Relaxed crystal structures

Tl2DyCuSe3 (R3m), relaxed in r2SCAN:
{"group": "R3m", "cell": {"a": 4.136, "c": 37.945}, "sites": [["Dy", "3a", 0, 0, 0], ["Se", "3a", 0, 0, 0.7086], ["Tl", "3a", 0, 0, 0.4359], ["Se", "3a", 0, 0, 0.1665], ["Cu", "3a", 0, 0, 0.834], ["Tl", "3a", 0, 0, 0.564], ["Se", "3a", 0, 0, 0.2914]]}

Tl2DyCuTe3 (R3m), relaxed in r2SCAN:
{"group": "R3m", "cell": {"a": 4.415, "c": 39.618}, "sites": [["Dy", "3a", 0, 0, 0], ["Te", "3a", 0, 0, 0.7108], ["Tl", "3a", 0, 0, 0.4368], ["Te", "3a", 0, 0, 0.1661], ["Cu", "3a", 0, 0, 0.834], ["Tl", "3a", 0, 0, 0.5626], ["Te", "3a", 0, 0, 0.2892]]}

DyCuIn2Te3 (R3m), relaxed in r2SCAN:
{"group": "R3m", "cell": {"a": 4.367, "c": 38.965}, "sites": [["Dy", "3a", 0, 0, 0], ["Te", "3a", 0, 0, 0.713], ["In", "3a", 0, 0, 0.4367], ["Te", "3a", 0, 0, 0.1649], ["Cu", "3a", 0, 0, 0.8425], ["In", "3a", 0, 0, 0.5603], ["Te", "3a", 0, 0, 0.2884]]}

DyCu2S2I (P-3m1), relaxed in r2SCAN:
{"group": "P-3m1", "cell": {"a": 4.076, "c": 9.933}, "sites": [["Dy", "1a", 0, 0, 0], ["S", "2d", "1/3", "2/3", 0.1423], ["Cu", "2d", "1/3", "2/3", 0.3597], ["I", "1b", 0, 0, 0.5]]}

DyCuOTe (P4/nmm), relaxed in r2SCAN:
{"group": "P4/nmm", "origin": 2, "cell": {"a": 3.971, "c": 9.386}, "sites": [["Dy", "2c", 0.25, 0.25, 0.386], ["Cu", "2a", 0.75, 0.25, 0], ["O", "2b", 0.75, 0.25, 0.5], ["Te", "2c", 0.25, 0.25, 0.8136]]}
